Relaxed point defects in TaSb11Li4O32 (Fmmm)

Each is one defect in a periodic cell, named by the atoms that it adds and removes. Nearby atoms may have rearranged, and its site needn't be the most stable one. Unless it was free, the lattice is the bulk crystal's, which may come from another functional.

One interstitial Li atom (Li9O64Sb22Ta2, charge +1), loosely relaxed in r2SCAN:
97
Lattice="6.7075 6.4919 0 -6.7075 6.4919 0 0 0 12.3368" pbc="T T T"
O 1.343 3.248 0.009
O -1.271 3.439 0.002
Li -3.582 3.499 0.008
O 4.595 6.449 0.006
Ta -6.625 6.451 0.004
O -4.595 6.506 0.01
O -2.067 6.463 0.005
Sb 0.003 6.5 0.006
O 2.075 6.498 0.007
Li 4.661 8.333 0.017
Li -3.34 9.716 0.007
O -1.324 9.732 0.005
O 1.282 9.687 0.009
O -0.127 1.346 1.378
Sb 0.055 3.31 1.491
O 0.068 5.254 1.517
O -0.029 7.758 1.504
Sb -0.025 9.711 1.483
O 0.017 11.678 1.451
O -3.371 4.528 1.605
O 3.315 4.486 1.608
Sb 3.315 6.434 1.636
Sb -3.313 6.498 1.633
O 3.437 8.438 1.551
O -3.308 8.455 1.604
Sb -3.338 3.234 3.08
O 1.282 3.201 3.094
O -1.256 3.273 3.075
O 4.658 6.445 3.075
O -4.661 6.518 3.067
O -2.024 6.462 3.113
Li 0.004 6.502 3.117
O 2.032 6.523 3.108
Li 6.69 6.484 3.09
Sb -3.341 9.715 3.11
O 1.281 9.709 3.068
O -1.261 9.751 3.102
O -3.376 4.512 4.563
O 3.328 4.515 4.58
Sb -3.363 6.477 4.564
Sb 3.364 6.483 4.57
O -3.33 8.444 4.59
O 3.389 8.451 4.557
O -0.024 1.253 4.672
Sb -0.001 3.215 4.705
O 0.03 5.172 4.738
O 0.002 7.796 4.738
Sb 0.028 9.752 4.712
O 0.037 11.713 4.67
Li -3.343 3.241 6.174
O -1.319 3.221 6.171
O 1.309 3.173 6.176
O -4.628 6.491 6.174
O -2.094 6.46 6.172
Ta 0.001 6.484 6.174
O 2.108 6.505 6.176
O 4.638 6.471 6.173
Li -3.347 9.729 6.174
O -1.293 9.792 6.172
O 1.343 9.755 6.177
Sb 0.006 12.973 6.176
Sb -0.007 3.215 7.641
O 0.023 5.173 7.611
O -0.005 7.796 7.61
Sb 0.024 9.753 7.637
O -0.03 1.255 7.677
O 0.03 11.714 7.681
O -3.368 4.511 7.785
O 3.334 4.515 7.768
Sb -3.359 6.475 7.78
Sb 3.371 6.482 7.78
O -3.32 8.443 7.761
O 3.4 8.451 7.793
O 1.283 3.205 9.249
O -2.026 6.461 9.241
Li 0.003 6.501 9.231
O 2.033 6.526 9.238
Sb -3.341 9.718 9.239
Sb -3.338 3.234 9.27
O -1.254 3.275 9.276
O 4.66 6.443 9.278
O -4.659 6.519 9.276
Li 6.698 6.496 9.266
O 1.281 9.708 9.279
O -1.26 9.751 9.25
O -3.381 4.529 10.744
O 3.307 4.487 10.741
Sb 3.314 6.434 10.714
Sb -3.319 6.499 10.72
O -3.316 8.455 10.744
O 0.075 5.251 10.831
O -0.024 7.757 10.844
O 3.436 8.437 10.798
Sb 0.061 3.304 10.857
Sb -0.021 9.712 10.867
O 0.021 11.677 10.897
O -0.106 1.341 10.957

One interstitial Ta atom (Li8O64Sb22Ta3, charge +5), loosely relaxed in r2SCAN:
97
Lattice="6.7075 6.4919 0 -6.7075 6.4919 0 0 0 12.3368" pbc="T T T"
O -4.627 6.439 0.031
O 4.596 6.506 0.025
Li -3.359 9.694 0.032
Li 3.307 9.702 0.029
Sb -0.002 6.5 0.077
Ta -0.011 12.956 0.068
O 0 1.306 1.424
O -0.046 11.629 1.429
Sb -0.024 3.255 1.473
O -0.046 5.204 1.491
O 0.033 7.736 1.528
Sb -0.014 9.685 1.48
O -3.322 4.497 1.585
O 3.347 4.501 1.589
Sb -3.33 6.463 1.641
Sb 3.311 6.468 1.642
O -3.371 8.427 1.596
O 3.29 8.433 1.592
Li -0.01 6.449 3.041
O -1.28 3.213 3.086
O 1.241 3.246 3.084
O -4.684 6.435 3.06
O 1.998 6.435 3.109
O -2.018 6.475 3.108
O 4.658 6.491 3.065
Sb -3.37 9.714 3.084
O -1.277 9.687 3.087
O 1.247 9.736 3.088
Sb 3.334 9.715 3.085
Li -0.015 12.94 3.076
Sb -3.382 6.463 4.522
Sb 3.355 6.466 4.528
O -3.35 4.498 4.588
O 3.378 4.499 4.586
O -3.396 8.427 4.574
O 3.319 8.431 4.579
O 0.006 1.203 4.666
Sb -0.019 3.132 4.671
O -0.04 5.133 4.733
O 0.022 7.779 4.666
Sb -0.019 9.765 4.68
O -0.067 11.689 4.675
Ta -0.015 6.483 5.96
O -4.657 6.432 6.145
Li -3.352 9.693 6.134
Li 3.311 9.697 6.135
Sb -0.025 12.94 6.149
O -1.307 3.151 6.189
O 1.303 3.222 6.152
O -2.073 6.501 6.186
O 2.045 6.45 6.185
O 4.609 6.509 6.166
O -1.314 9.587 6.183
O 1.272 9.694 6.188
Sb 0.029 3.073 7.607
O -0.048 5.134 7.644
Sb -0.036 9.79 7.635
O 0.037 1.165 7.693
O -3.266 4.518 7.737
Sb 3.385 6.423 7.728
Sb -3.445 6.471 7.713
O -0.083 11.709 7.659
O 3.353 4.477 7.753
O -3.371 8.408 7.776
O 0.082 7.703 7.854
O 3.114 8.39 7.882
O -1.236 3.24 9.243
Sb -3.265 3.307 9.248
O 1.253 3.271 9.243
Ta -0.109 6.253 9.171
O -2.021 6.449 9.242
O 4.611 6.49 9.246
Sb -3.362 9.701 9.245
O -1.288 9.668 9.245
O 1.949 6.281 9.254
O -4.644 6.395 9.251
O 1.24 9.831 9.257
Li -0.008 12.911 9.278
Li 1.675 8.075 9.352
O 3.14 8.387 10.627
O 3.377 4.472 10.74
O 0.072 7.69 10.709
O -3.374 8.41 10.715
O 0.03 1.199 10.844
O -3.272 4.519 10.755
O -0.047 5.205 10.827
Sb 3.416 6.413 10.781
Sb -3.441 6.472 10.785
Sb 0.025 3.098 10.883
Sb -0.061 9.799 10.877
O -0.094 11.705 10.883
O -1.314 3.235 12.29
O 1.305 3.303 12.325
O 2.049 6.443 12.305
O -2.061 6.503 12.303
O -1.331 9.569 12.328
O 1.27 9.665 12.301

One interstitial Sb atom (Li8O64Sb23Ta2, charge +5), loosely relaxed in r2SCAN:
97
Lattice="6.7075 6.4919 0 -6.7075 6.4919 0 0 0 12.3368" pbc="T T T"
O -4.624 6.435 0.031
O 4.595 6.508 0.029
Li -3.364 9.694 0.03
Li 3.312 9.697 0.024
Sb -0.007 6.472 0.082
Ta -0.006 12.956 0.071
O 0.004 1.296 1.433
O -0.044 11.617 1.419
Sb -0.026 3.243 1.477
O -0.054 5.193 1.501
O 0.03 7.725 1.519
Sb -0.017 9.673 1.476
O -3.323 4.494 1.584
O 3.35 4.499 1.586
Sb -3.332 6.46 1.642
Sb 3.311 6.465 1.648
O -3.368 8.425 1.594
O 3.284 8.43 1.589
Li -0.013 6.451 3.05
O -1.282 3.205 3.087
O 1.24 3.243 3.084
O -4.685 6.434 3.059
O 1.995 6.432 3.108
O -2.021 6.475 3.109
O 4.663 6.492 3.062
Sb -3.372 9.712 3.083
O -1.278 9.683 3.083
O 1.244 9.73 3.083
Sb 3.333 9.711 3.085
Li -0.014 12.941 3.083
Sb -3.385 6.461 4.525
Sb 3.358 6.464 4.521
O -3.357 4.495 4.584
O 3.383 4.498 4.581
O -3.401 8.426 4.572
O 3.317 8.428 4.578
O 0.014 1.207 4.668
Sb -0.019 3.135 4.677
O -0.043 5.129 4.732
O 0.019 7.784 4.682
Sb -0.02 9.771 4.679
O -0.06 11.697 4.68
Ta -0.015 6.477 5.968
Li -3.36 9.695 6.134
Li 3.315 9.696 6.138
O -1.308 3.162 6.19
O 1.3 3.245 6.158
O -4.652 6.431 6.151
O 2.056 6.442 6.173
O -2.076 6.5 6.175
O 4.614 6.51 6.161
O -1.321 9.608 6.176
O 1.271 9.703 6.189
Sb -0.017 12.95 6.158
Sb 0.023 3.109 7.616
Sb -0.043 9.793 7.63
O 0.039 1.189 7.69
O -3.261 4.517 7.737
O -0.063 5.156 7.684
Sb 3.384 6.421 7.715
Sb -3.423 6.473 7.711
O -0.086 11.715 7.668
O 3.354 4.478 7.758
O 0.087 7.694 7.794
O -3.373 8.414 7.771
O 3.115 8.391 7.882
Sb -3.251 3.313 9.249
Sb -0.09 6.326 9.224
O -4.627 6.396 9.246
O 4.595 6.491 9.243
O -1.289 9.647 9.246
Sb -3.37 9.697 9.247
O -1.239 3.205 9.253
O 1.255 3.264 9.251
O 1.929 6.287 9.257
O -2.02 6.473 9.25
Li 1.721 8.089 9.298
O 1.234 9.826 9.255
Li -0.001 12.933 9.27
O 3.136 8.388 10.624
O 3.381 4.476 10.739
O 0.074 7.679 10.718
O -3.389 8.414 10.724
O 0.039 1.194 10.847
O -3.278 4.519 10.761
O -0.067 5.176 10.811
Sb 3.414 6.417 10.786
Sb -3.433 6.475 10.785
Sb 0.026 3.091 10.883
Sb -0.061 9.822 10.866
O -0.098 11.721 10.869
O -1.314 3.224 12.295
O 1.3 3.31 12.331
O 2.045 6.434 12.308
O -2.058 6.499 12.307
O -1.329 9.565 12.316
O 1.265 9.655 12.289

One interstitial Sb atom (Li8O64Sb23Ta2, charge +3), loosely relaxed in r2SCAN:
97
Lattice="6.7075 6.4919 0 -6.7075 6.4919 0 0 0 12.3368" pbc="T T T"
O 1.299 3.289 0.009
O 4.621 6.505 0.049
Li -3.363 9.694 0.029
Li 3.315 9.696 0.021
O -4.648 6.441 0.051
Sb -0.005 6.472 0.116
Ta -0.01 12.953 0.08
O -0.045 11.627 1.443
O 0 1.288 1.454
Sb -0.028 3.237 1.485
O -0.055 5.176 1.537
Sb -0.016 9.68 1.485
O -3.324 4.494 1.591
O 3.348 4.497 1.595
Sb -3.331 6.46 1.633
Sb 3.309 6.463 1.636
O 0.025 7.74 1.559
O -3.368 8.423 1.601
O 3.285 8.429 1.6
O -1.292 3.194 3.094
O 1.246 3.236 3.09
O -4.677 6.432 3.064
O 1.997 6.429 3.109
O -2.023 6.473 3.109
Li -0.014 6.453 3.061
O 4.653 6.489 3.066
Sb -3.373 9.709 3.086
O -1.286 9.695 3.089
O 1.252 9.738 3.089
Sb 3.332 9.712 3.089
Li -0.013 12.943 3.08
Sb -3.377 6.464 4.532
Sb 3.349 6.463 4.533
O -3.35 4.498 4.585
O 3.378 4.498 4.58
O -3.395 8.425 4.573
O 3.312 8.427 4.578
O 0.012 1.209 4.654
Sb -0.022 3.137 4.671
O -0.044 5.129 4.725
O 0.019 7.785 4.676
Sb -0.022 9.77 4.67
O -0.056 11.698 4.666
Ta -0.01 6.479 5.958
O 1.3 3.236 6.143
O -4.661 6.439 6.137
O 4.622 6.508 6.143
Li -3.363 9.695 6.135
Li 3.312 9.692 6.143
Sb -0.019 12.954 6.143
O -1.31 3.155 6.177
O 2.042 6.439 6.152
O -2.066 6.505 6.157
O -1.321 9.624 6.161
O 1.27 9.712 6.17
Sb 0.024 3.111 7.611
Sb -0.041 9.791 7.625
O 0.034 1.189 7.676
O -3.268 4.529 7.718
O 3.352 4.48 7.744
O -0.067 5.155 7.653
Sb 3.394 6.421 7.712
Sb -3.432 6.478 7.707
O -0.08 11.717 7.652
O 0.079 7.696 7.77
O -3.364 8.412 7.76
O 3.118 8.379 7.87
O -1.242 3.214 9.243
Sb -3.26 3.323 9.243
O 1.266 3.253 9.238
Sb -0.095 6.313 9.223
O 1.946 6.284 9.249
O -4.647 6.405 9.244
O -2.037 6.465 9.245
O 4.619 6.478 9.24
Sb -3.365 9.7 9.242
O -1.296 9.655 9.241
O 1.246 9.829 9.242
Li 1.729 8.085 9.28
Li -0.006 12.932 9.269
O 3.144 8.38 10.619
O 3.379 4.476 10.741
O 0.07 7.695 10.714
O -3.389 8.414 10.726
O -3.289 4.528 10.767
O -0.06 5.166 10.819
Sb 3.429 6.418 10.793
Sb -3.45 6.478 10.792
O 0.036 1.193 10.856
Sb 0.026 3.102 10.882
Sb -0.053 9.806 10.869
O -0.081 11.717 10.882
O -1.313 3.21 12.309
O 2.052 6.436 12.333
O -2.07 6.5 12.323
O -1.325 9.583 12.332
O 1.269 9.663 12.311

One interstitial Sb atom (Li8O64Sb23Ta2, charge +1), loosely relaxed in r2SCAN:
97
Lattice="6.7075 6.4919 0 -6.7075 6.4919 0 0 0 12.3368" pbc="T T T"
O -1.322 3.139 0.002
O 2.069 6.443 0.016
O 4.625 6.513 0.05
O -1.331 9.59 0.013
Li -3.367 9.703 0.033
Li 3.326 9.699 0.019
O 1.313 3.215 0.052
O -4.664 6.438 0.072
Ta -0.021 12.949 0.076
Sb 0.001 6.481 0.152
O -0.005 1.264 1.474
Sb -0.029 3.223 1.498
Sb -0.017 9.69 1.49
O -0.061 11.635 1.457
O -3.317 4.5 1.588
O 3.362 4.503 1.592
O -0.058 5.172 1.569
Sb -3.329 6.465 1.636
Sb 3.317 6.47 1.634
O 0.034 7.747 1.587
O -3.369 8.427 1.604
O 3.288 8.435 1.598
O -1.299 3.178 3.087
O 1.255 3.217 3.081
O -4.668 6.432 3.072
Li -0.008 6.437 3.094
O 2.004 6.433 3.093
O -2.019 6.483 3.099
O 4.653 6.495 3.069
Sb -3.372 9.715 3.082
O -1.288 9.702 3.08
Sb 3.333 9.717 3.083
O 1.261 9.76 3.076
Li -0.009 12.948 3.078
Sb -3.354 6.468 4.535
Sb 3.338 6.469 4.529
O 0.006 1.217 4.636
O -3.326 4.502 4.579
O 3.367 4.503 4.571
O -0.034 5.146 4.643
O 0.039 7.782 4.628
O -3.381 8.429 4.562
O 3.298 8.434 4.567
O -0.065 11.68 4.645
Sb -0.023 3.163 4.667
Sb -0.015 9.745 4.668
Ta 0 6.471 5.99
O 1.314 3.161 6.114
O -4.672 6.433 6.118
O 2.081 6.444 6.142
O 4.637 6.511 6.124
O -1.334 9.635 6.141
Li -3.367 9.701 6.132
Li 3.323 9.702 6.145
Sb -0.02 12.944 6.119
O -1.32 3.096 6.161
O -2.085 6.531 6.16
O 1.28 9.764 6.158
O -0.026 5.083 7.374
Sb 0.032 3.101 7.588
O 0.113 7.733 7.641
Sb -0.051 9.763 7.603
O -0.095 11.697 7.634
O 0.037 1.178 7.67
O 3.424 4.484 7.74
O -3.267 4.556 7.736
Sb 3.442 6.429 7.731
Sb -3.484 6.502 7.726
O -3.472 8.442 7.753
O 3.161 8.397 7.854
O 1.257 3.309 9.248
Sb -0.168 6.166 9.243
Li 1.634 8.027 9.167
O -1.299 9.619 9.249
O 1.236 9.804 9.245
Sb -3.274 3.323 9.255
O -1.234 3.253 9.255
O 2.106 6.293 9.254
O -4.727 6.391 9.252
O 4.692 6.517 9.251
O -2.185 6.614 9.264
Sb -3.37 9.717 9.253
Li -0.015 12.908 9.264
O 3.168 8.401 10.648
O 3.436 4.488 10.762
O -3.292 4.554 10.773
Sb 3.445 6.438 10.767
Sb -3.499 6.503 10.785
O 0.084 7.707 10.836
O -3.492 8.446 10.753
O 0.047 1.189 10.859
Sb 0.033 3.104 10.915
Sb -0.049 9.76 10.882
O -0.086 11.683 10.904
O -0.034 5.111 11.07
O -2.084 6.526 12.335
O 1.276 9.698 12.334

One interstitial Sb atom (Li8O64Sb23Ta2, charge +4, atomic moments summing to 0.9 μB), loosely relaxed in r2SCAN:
97
Lattice="6.7075 6.4919 0 -6.7075 6.4919 0 0 0 12.3368" pbc="T T T"
O 1.3 3.301 0.001
O -4.638 6.436 0.04
O 4.611 6.51 0.039
Li -3.364 9.694 0.029
Li 3.314 9.695 0.022
Sb -0.005 6.472 0.097
Ta -0.008 12.955 0.076
O 0.005 1.292 1.443
O -0.045 11.621 1.43
Sb -0.026 3.242 1.48
O -0.057 5.185 1.517
O 0.031 7.731 1.539
Sb -0.016 9.674 1.48
O -3.323 4.494 1.588
O 3.351 4.498 1.591
Sb -3.329 6.461 1.632
Sb 3.309 6.465 1.638
O -3.37 8.424 1.598
O 3.282 8.43 1.594
O -1.287 3.199 3.09
O 1.243 3.24 3.086
O -4.679 6.431 3.059
Li -0.014 6.448 3.054
O 1.997 6.429 3.108
O -2.024 6.474 3.109
O 4.658 6.491 3.062
Sb -3.372 9.71 3.083
O -1.282 9.688 3.085
O 1.248 9.736 3.086
Sb 3.332 9.711 3.085
Li -0.013 12.942 3.085
Sb -3.381 6.463 4.53
Sb 3.355 6.464 4.527
O -3.353 4.497 4.584
O 3.383 4.498 4.58
O -3.4 8.425 4.572
O 3.315 8.428 4.577
O 0.016 1.207 4.662
Sb -0.02 3.136 4.672
O -0.046 5.129 4.73
O 0.021 7.783 4.676
Sb -0.022 9.768 4.674
O -0.061 11.695 4.674
Ta -0.012 6.48 5.959
O -4.658 6.432 6.144
Li -3.362 9.695 6.135
Li 3.316 9.695 6.14
O -1.308 3.154 6.185
O 1.298 3.242 6.151
O 2.048 6.44 6.162
O -2.071 6.505 6.167
O 4.619 6.512 6.152
O -1.32 9.609 6.17
O 1.27 9.708 6.179
Sb -0.019 12.951 6.152
Sb 0.025 3.109 7.616
Sb -0.041 9.791 7.629
O 0.042 1.188 7.685
O -3.258 4.525 7.728
O -0.069 5.158 7.667
Sb 3.389 6.423 7.713
Sb -3.43 6.476 7.709
O -0.086 11.715 7.66
O 3.356 4.482 7.751
O 0.085 7.691 7.781
O -3.375 8.413 7.767
O 3.111 8.386 7.878
O -1.242 3.209 9.248
Sb -3.26 3.319 9.248
O 1.26 3.267 9.245
Sb -0.093 6.317 9.226
O -4.636 6.396 9.247
O -2.027 6.474 9.246
O 4.607 6.492 9.242
O -1.294 9.646 9.243
Sb -3.368 9.701 9.245
O 1.238 9.829 9.249
O 1.938 6.284 9.252
Li 1.722 8.088 9.3
Li -0.002 12.931 9.27
O 3.138 8.384 10.623
O 3.387 4.477 10.74
O 0.073 7.687 10.715
O -3.394 8.414 10.724
O -3.279 4.525 10.764
O -0.067 5.174 10.812
Sb 3.422 6.418 10.793
Sb -3.438 6.476 10.791
O 0.042 1.194 10.851
Sb 0.026 3.101 10.883
Sb -0.059 9.813 10.868
O -0.097 11.719 10.877
O -1.313 3.212 12.301
O 2.047 6.434 12.321
O -2.061 6.503 12.314
O -1.327 9.569 12.324
O 1.265 9.661 12.299

O in place of one Li atom (Li7O65Sb22Ta2, charge +1), loosely relaxed in r2SCAN:
96
Lattice="6.7075 6.4919 0 -6.7075 6.4919 0 0 0 12.3368" pbc="T T T"
O -1.309 3.297 0.007
O 1.33 3.301 0.015
Ta -6.662 6.5 0.012
O -4.583 6.498 -0.001
O -2.074 6.49 0.015
O 2.089 6.48 0.003
O 4.619 6.494 0.009
O 0.063 11.597 1.284
O 0 1.321 1.396
Sb 0.029 9.669 1.423
Sb 0.003 3.263 1.476
O 0.023 5.225 1.507
O 0.054 7.722 1.512
O -3.345 4.494 1.605
O 3.477 4.541 1.635
Sb -3.354 6.478 1.628
Sb 3.347 6.473 1.566
O -3.369 8.458 1.602
O 3.439 8.412 1.657
O -1.252 3.248 3.113
Sb -3.33 3.254 3.111
O 1.284 3.275 3.1
Li -0.022 6.446 3.088
O -4.662 6.456 3.088
O -2.027 6.496 3.093
O 2.131 6.466 3.095
Sb -3.366 9.712 3.092
O -1.267 9.667 3.055
O 1.263 9.754 3.087
O 4.8 6.573 3.242
O -0.596 12.301 3.338
Sb -3.37 6.489 4.541
O -3.316 4.517 4.597
O 3.418 4.537 4.566
O 3.341 8.439 4.584
O -3.348 8.463 4.591
Sb -0.045 9.622 4.642
O -0.346 11.753 4.638
O 0.051 1.311 4.725
Sb 0.015 3.253 4.724
O 0.016 5.197 4.74
Sb 3.295 6.483 4.662
O 0.044 7.718 4.691
O -1.319 9.746 6.128
O 1.264 9.913 6.062
Sb -0.004 0.147 6.233
O -1.297 3.223 6.202
Li 3.345 3.246 6.184
Li -3.332 3.265 6.181
O 1.322 3.257 6.207
O -4.658 6.477 6.158
O -2.117 6.504 6.172
Ta -0.057 6.476 6.209
O 2.073 6.473 6.219
O 4.617 6.547 6.208
O -0.017 5.217 7.645
O 0.041 7.85 7.553
Sb 0 9.805 7.603
O -0.038 11.766 7.612
Sb 0.01 3.265 7.678
O 0.019 1.314 7.756
O -3.364 4.532 7.756
O 3.378 4.537 7.766
Sb -3.383 6.497 7.795
Sb 3.358 6.504 7.824
O -3.37 8.464 7.76
O 3.325 8.472 7.764
O -2.036 6.499 9.23
O -1.257 9.741 9.212
O 1.269 9.764 9.209
Li 0.006 0.006 9.31
Sb -3.348 3.259 9.255
O -1.267 3.269 9.264
O 1.282 3.283 9.268
O -4.671 6.489 9.273
Li 0.002 6.503 9.269
O 2.036 6.486 9.267
O 4.681 6.512 9.269
Sb -3.344 9.746 9.252
O -3.348 4.531 10.741
O 3.386 4.529 10.744
Sb -3.329 6.498 10.722
Sb 3.363 6.496 10.725
O -3.34 8.465 10.733
O 3.359 8.463 10.737
O 0.002 5.224 10.838
O 0.003 7.751 10.826
Sb 0.012 9.725 10.843
O 0.017 1.309 10.877
Sb 0.011 3.259 10.885
O 0.001 11.679 10.861
Li -3.331 3.247 12.329
Sb -0.009 6.481 12.327
O -1.3 9.647 12.316
O 1.346 9.64 12.299
Li -3.333 9.722 12.329

O in place of one Li atom (Li7O65Sb22Ta2, charge -1), loosely relaxed in r2SCAN:
96
Lattice="6.7075 6.4919 0 -6.7075 6.4919 0 0 0 12.3368" pbc="T T T"
Li -3.325 3.224 0.012
O -1.306 3.295 0.005
O -2.07 6.475 0.001
O -1.286 9.684 0.018
Ta 0.009 12.973 0.058
O 0.178 11.591 1.317
O 0.026 1.341 1.386
Sb 0.021 3.274 1.472
O 3.221 4.467 1.521
O 0.03 5.232 1.49
Sb 3.307 6.441 1.531
O 0.041 7.716 1.496
Sb 0.059 9.671 1.464
O -3.324 4.491 1.606
Sb -3.339 6.471 1.63
O -3.322 8.442 1.588
O 3.415 8.41 1.644
O 4.922 6.022 2.551
Sb -3.327 3.235 3.118
O -1.238 3.261 3.109
O 1.296 3.277 3.083
O -4.65 6.484 3.064
O -2.012 6.495 3.098
Li 0.007 6.495 3.102
O 2.12 6.484 3.093
Sb -3.324 9.747 3.053
O -1.239 9.717 3.058
O 1.291 9.718 3.084
O 4.897 7.004 3.604
O 3.435 4.573 4.523
Sb -3.376 6.51 4.534
O -3.324 4.542 4.582
Sb 3.316 6.542 4.645
O -3.336 8.489 4.562
Sb 0.063 3.238 4.71
O 0.026 5.204 4.733
O 0.029 7.81 4.739
O 3.196 8.519 4.652
Sb 0.016 9.779 4.702
O 0.005 11.711 4.69
O 0.261 1.324 4.755
Sb -6.693 6.502 6.143
O -1.285 3.19 6.152
Li -3.358 3.284 6.182
O 1.358 3.326 6.207
Li 3.378 3.268 6.157
O -4.599 6.464 6.181
O -2.095 6.516 6.163
Ta -0.039 6.503 6.182
O 2.086 6.476 6.217
O 4.632 6.528 6.234
O -1.309 9.758 6.171
O 1.318 9.788 6.189
Sb 0.017 3.227 7.636
O -0.045 5.193 7.616
O 0.007 7.811 7.612
Sb 0.003 9.778 7.639
O 0.046 1.271 7.668
O 0.004 11.736 7.668
O -3.324 4.525 7.771
O 3.388 4.529 7.773
Sb -3.359 6.491 7.784
Sb 3.384 6.497 7.802
O -3.352 8.459 7.76
O 3.351 8.466 7.775
O -1.26 3.236 9.249
O 1.281 3.259 9.25
O -2.037 6.498 9.245
Li -0.007 6.495 9.233
O 2.049 6.486 9.245
Sb -3.344 9.734 9.246
O 1.281 9.736 9.25
Sb -3.345 3.248 9.258
Li -6.686 6.493 9.279
O -4.661 6.483 9.26
O 4.695 6.502 9.256
O -1.26 9.734 9.252
O -3.341 4.523 10.743
O 3.371 4.518 10.726
Sb -3.346 6.491 10.723
Sb 3.376 6.487 10.699
O -3.343 8.458 10.733
O 3.377 8.456 10.733
O -0.006 5.209 10.822
O -0.027 7.753 10.821
O 0.024 1.286 10.881
Sb 0.004 3.233 10.869
Sb 0.016 9.729 10.872
O 0.025 11.674 10.877
O 1.321 3.293 12.32
O -4.578 6.499 12.334
Sb -0.015 6.478 12.308
O 2.069 6.496 12.288
O 4.61 6.466 12.27
O 1.355 9.601 12.308
Li -3.357 9.702 12.324

O in place of one Li atom (Li7O65Sb22Ta2, charge +2, atomic moments summing to 0.9 μB), loosely relaxed in r2SCAN:
96
Lattice="6.7075 6.4919 0 -6.7075 6.4919 0 0 0 12.3368" pbc="T T T"
O -4.634 6.499 0.002
O -2.09 6.478 0.011
O 1.275 3.12 0.109
O -1.308 3.235 0.065
O 0.014 11.616 1.329
Sb 0.009 9.679 1.449
Sb -0.03 3.361 1.537
O 0.044 5.278 1.531
Sb 3.313 6.511 1.506
O 0.027 7.734 1.502
O -0.298 1.199 1.632
O -3.351 4.523 1.582
O 3.404 4.562 1.603
Sb -3.353 6.497 1.628
O -3.323 8.474 1.584
O 3.393 8.456 1.599
O -0.482 0.474 2.824
O 4.849 6.547 2.961
O 1.266 3.245 3.091
Sb -3.381 3.272 3.079
O -1.271 3.278 3.118
O -4.669 6.521 3.066
O -2.036 6.493 3.098
Li -0.036 6.546 3.123
O 2.177 6.51 3.087
Sb -3.324 9.737 3.072
O -1.251 9.745 3.064
O 1.273 9.726 3.072
O 3.458 4.577 4.53
Sb -3.381 6.509 4.543
O -3.368 4.528 4.572
Sb 3.337 6.515 4.645
O -3.342 8.491 4.573
O 3.451 8.451 4.551
Sb 0.008 3.315 4.729
O 0.047 5.243 4.694
O 0.019 7.821 4.735
Sb 0.001 9.785 4.7
O -0.019 11.74 4.683
O 0.04 1.347 4.76
O 1.331 3.224 6.177
Li -3.347 3.266 6.186
O -1.304 3.255 6.185
O -4.625 6.495 6.17
O -2.108 6.495 6.161
Ta -0.048 6.523 6.19
O 2.096 6.502 6.187
O 4.641 6.499 6.179
Li -3.323 9.73 6.185
O -1.305 9.78 6.178
O 1.322 9.788 6.165
Sb 0.026 12.956 6.188
O 0.015 5.179 7.595
O 0.004 7.808 7.617
Sb 0.011 9.765 7.637
O 0.005 1.26 7.661
Sb 0.006 3.219 7.661
O 0.012 11.718 7.699
O -3.359 4.52 7.774
O 3.35 4.519 7.771
Sb -3.368 6.486 7.792
Sb 3.365 6.487 7.796
O -3.361 8.452 7.77
O 3.374 8.455 7.771
Li 0.002 0.023 9.224
Li 0.002 6.429 9.228
O -2.031 6.481 9.24
O 2.03 6.49 9.237
Sb -3.344 3.24 9.26
O -1.259 3.235 9.278
O 1.261 3.219 9.284
O -4.675 6.488 9.273
O 4.68 6.471 9.26
Sb -3.358 9.727 9.257
O -1.267 9.713 9.251
O 1.272 9.706 9.257
O 3.325 4.511 10.749
Sb -3.338 6.487 10.713
Sb 3.343 6.48 10.694
O 3.366 8.447 10.742
O -3.351 8.45 10.75
O -3.346 4.519 10.753
O -0.018 7.674 10.804
Sb -0.001 9.609 10.838
O 0.002 11.607 10.819
O -0.025 1.283 10.931
Sb -0.002 3.223 10.904
O 0.024 5.169 10.892
Ta 0.032 12.817 12.205
Sb -0.033 6.483 12.335
O 2.056 6.493 12.305
O 4.612 6.465 12.3
O -1.302 9.65 12.307
O 1.314 9.646 12.299
Li -3.332 9.715 12.331
Li 3.346 9.738 12.326
